CeCoAl4 (Cmcm)

CeCoAl4 was built from LaCoIn4 (Cmcm; itself a constructed crystal) by replacing In by Al, then replacing La by Ce.

PBEsol: plane-wave DFT (VASP), gave the structure
PET-OMat-S: machine-learned potential, relaxed for itself
r2SCAN: meta-GGA DFT (VASP), at the PBEsol geometry

Computing times, on virtual CPUs of a shared Intel Xeon server
Method | k-points | One run
PBEsol (VASP) | 7×5×7 | 1.9 min on 4 CPUs
r2SCAN (VASP) | 7×5×7 | 8.5 min on 4 CPUs
PET-OMat-S | n/a | under 1 s on 1 CPU
One run is the wall time to compute the 12-atom cell from scratch, at fixed geometry with those k-points, plus any analysis of its bands, orbitals and charges, which differs between methods.

The properties listed below are for a state with no moment on Co. PBEsol: Without U the 4f levels lie too near the Fermi level. r2SCAN: Without U the 4f levels lie too near the Fermi level. The density of states is a broadened average over interpolated bands, and can be 20% or more from the value at the Fermi level itself.

Method | Formation energy (eV/atom) | Volume per atom (Å³) | Bulk modulus (GPa) | Density of states within 0.4 eV of E_F (states/eV per atom)
PBEsol | −0.485 | 17.11 | n/a | 1.29
PET-OMat-S | −0.495 | 17.65 | 86 | n/a
r2SCAN | n/a | n/a | n/a | 0.98

It has no band gap in PBEsol, and the states at the Fermi level are mainly Ce f.

At 0 K, PET-OMat-S finds no imaginary vibration in a supercell of 48 atoms.

The crystal is orthorhombic (Cmcm). Its primitive cell in POSCAR format:
CeCoAl4
1.0
4.0405 0 0
0 0 6.6039
2.0203 -7.6965 0
Co Al Ce
2 8 2
Direct
0.7291 0.75 0.5419
0.2709 0.25 0.4581
0 0.5 0
0 0 0
0.5794 0.75 0.8412
0.4206 0.25 0.1588
0.1906 0.5551 0.6188
0.8094 0.4449 0.3812
0.8094 0.0551 0.3812
0.1906 0.9449 0.6188
0.3816 0.75 0.2368
0.6184 0.25 0.7632